Relaxed structures: P42/mnm CrO2(101) on P-3m1 Ti2O(01-11)

2 cells of CrO2(101) on 3 of Ti2O(01-11), with [1-1-1] along [10-1-1]; the film is strained by +3.1% and +0.4% in the plane and −1.9% along its normal. The learned potential PET-MAD placed the film on the substrate, for up to three pairs of terminations. DFT then relaxed up to 6 Å on each side of the interface, with the rest of the substrate held and the rest of the film rigid, and the same atoms of each slab alone.

The interface (20 Cr, 58 O and 36 Ti atoms), relaxed in r2SCAN+rVV10:
114
Lattice="4.4222 5.4488 0 -4.4222 5.4488 0 0 0 38.4" pbc="T T F"
O 0.003 0.658 7.136
O -1.471 6.107 7.136
O 1.477 6.107 7.136
Ti -1.47 2.073 7.226
Ti 1.478 2.073 7.226
Ti 0.004 7.521 7.226
Ti -2.951 4.588 7.47
Ti -0.003 4.588 7.47
Ti 2.946 4.588 7.47
Ti 0.001 0.844 9.369
Ti -1.473 6.292 9.369
Ti 1.475 6.292 9.369
O -2.95 4.769 9.534
O -0.001 4.769 9.534
O 2.947 4.769 9.534
Ti -1.478 3.26 9.663
Ti 1.47 3.26 9.663
Ti -0.004 8.709 9.663
Ti -2.948 5.127 11.624
Ti 0 5.127 11.624
Ti 2.949 5.127 11.624
O -1.474 3.589 11.758
O 1.474 3.589 11.758
O 0 9.038 11.758
Ti 0 2.044 11.902
Ti -1.474 7.493 11.902
Ti 1.474 7.493 11.902
Ti -1.474 3.937 13.869
Ti 1.474 3.937 13.869
Ti 0 9.386 13.869
O -0.002 2.393 14.022
O -1.472 7.843 14.015
O 1.481 7.843 14.045
Ti -2.947 6.313 14.143
Ti 0.011 6.316 14.152
Ti 2.95 6.305 14.156
Ti -0.023 2.725 16.127
Ti -1.474 8.173 16.137
Ti 1.481 8.192 16.214
Ti -1.49 5.071 16.32
O -2.967 6.649 16.265
O 2.956 6.641 16.293
O 0.016 6.66 16.294
Ti 1.502 5.1 16.363
Ti 0.029 10.521 16.412
O -1.517 5.473 18.207
O -4.331 5.458 18.424
O 1.428 5.472 18.432
Ti -2.931 7.023 18.383
Ti -0.103 6.994 18.423
Ti 0.014 4.069 18.594
Ti 3.007 6.893 18.558
Ti 3.029 3.942 18.697
Ti -2.822 4.063 19.124
O -1.568 7.419 19.752
O -1.037 4.29 20.173
O 2.726 7.159 20.289
O 3.01 4.498 20.424
O -3.311 4.11 21.007
Cr -0.403 8.422 21.064
Cr -0.213 2.848 21.178
Cr -2.32 5.752 21.241
Cr 1.866 5.673 21.351
O 0.372 6.716 21.563
O 0.662 1.259 21.763
O 1.006 4.037 21.874
O -1.208 2.672 22.762
O -1.558 5.35 22.815
O -1.19 8.187 22.753
O 2.792 5.47 22.856
Cr -0.261 1.158 23.546
Cr -0.287 6.645 23.539
Cr -2.434 3.859 23.601
Cr 1.911 3.88 23.571
O 1.056 2.315 24.238
O -3.799 5.003 24.189
O 1.07 7.758 24.21
O 0.605 5.059 24.257
O -1.595 3.764 25.201
O 2.818 3.774 25.203
O -1.147 6.507 25.195
O 3.291 6.5 25.208
Cr -0.262 4.942 25.931
Cr -2.473 7.667 25.931
Cr 1.95 7.667 25.931
Cr -0.262 10.391 25.931
O 0.611 3.365 26.652
O -3.345 6.09 26.652
O 1.077 6.09 26.652
O 0.611 8.814 26.652
O -1.6 2.137 27.593
O -1.134 4.862 27.593
O 3.288 4.862 27.593
O -1.6 7.586 27.593
Cr -0.261 3.284 28.314
Cr -2.473 6.009 28.314
Cr 1.95 6.009 28.314
Cr -0.261 8.733 28.314
O 0.611 1.707 29.036
O -3.345 4.432 29.036
O 1.077 4.432 29.036
O 0.611 7.156 29.036
O -1.134 3.204 29.977
O -1.6 5.928 29.977
O 2.822 5.928 29.977
O -1.134 8.652 29.977
Cr -0.262 1.626 30.698
Cr -2.473 4.351 30.698
Cr 1.95 4.351 30.698
Cr -0.261 7.075 30.698
O 1.077 2.773 31.42
O -3.811 5.498 31.42
O 0.611 5.498 31.42
O 1.077 8.222 31.42

The strained slab of P42/mnm CrO2(101) alone (20 Cr and 40 O atoms), relaxed in r2SCAN+rVV10:
60
Lattice="4.4222 5.4488 0 -4.4222 5.4488 0 0 0 24" pbc="T T F"
O -1.471 4.061 6.555
O 2.951 4.061 6.555
O -1.712 6.788 6.556
O 2.71 6.789 6.557
Cr -0.668 2.646 7.288
Cr -2.511 5.37 7.289
Cr 1.911 5.37 7.288
Cr -0.668 8.095 7.288
O 0.449 0.963 7.894
O 0.795 3.686 7.893
O 0.45 6.412 7.894
O 0.795 9.135 7.893
O -1.387 2.453 8.911
O -1.794 5.179 8.912
O 2.628 5.179 8.912
O -1.386 7.903 8.912
Cr -0.427 0.907 9.602
Cr -2.752 3.632 9.602
Cr 1.67 3.632 9.602
Cr -0.427 6.356 9.602
O 0.847 2.07 10.32
O 0.397 4.794 10.32
O 0.847 7.519 10.32
O 0.397 10.243 10.32
O -1.833 3.548 11.276
O 2.59 3.547 11.276
O -1.346 6.272 11.276
O 3.076 6.272 11.276
Cr -0.484 4.708 12
Cr -2.695 7.433 12
Cr 1.727 7.433 12
Cr -0.484 10.157 12
O 0.389 3.131 12.721
O -3.568 5.856 12.721
O 0.854 5.856 12.721
O 0.389 8.58 12.721
O -1.357 4.628 13.662
O 3.065 4.628 13.662
O -1.822 7.352 13.662
O 2.6 7.352 13.662
Cr -0.484 3.05 14.384
Cr -2.695 5.775 14.384
Cr 1.727 5.775 14.384
Cr -0.484 8.499 14.384
O 0.389 1.473 15.105
O 0.854 4.197 15.105
O 0.389 6.922 15.105
O 0.854 9.646 15.105
O -1.357 2.969 16.046
O -1.822 5.694 16.046
O 2.6 5.694 16.046
O -1.357 8.418 16.046
Cr -0.484 1.392 16.768
Cr -2.695 4.117 16.768
Cr 1.727 4.117 16.768
Cr -0.484 6.841 16.768
O 0.854 2.539 17.489
O -4.033 5.264 17.489
O 0.389 5.264 17.489
O 0.854 7.988 17.489
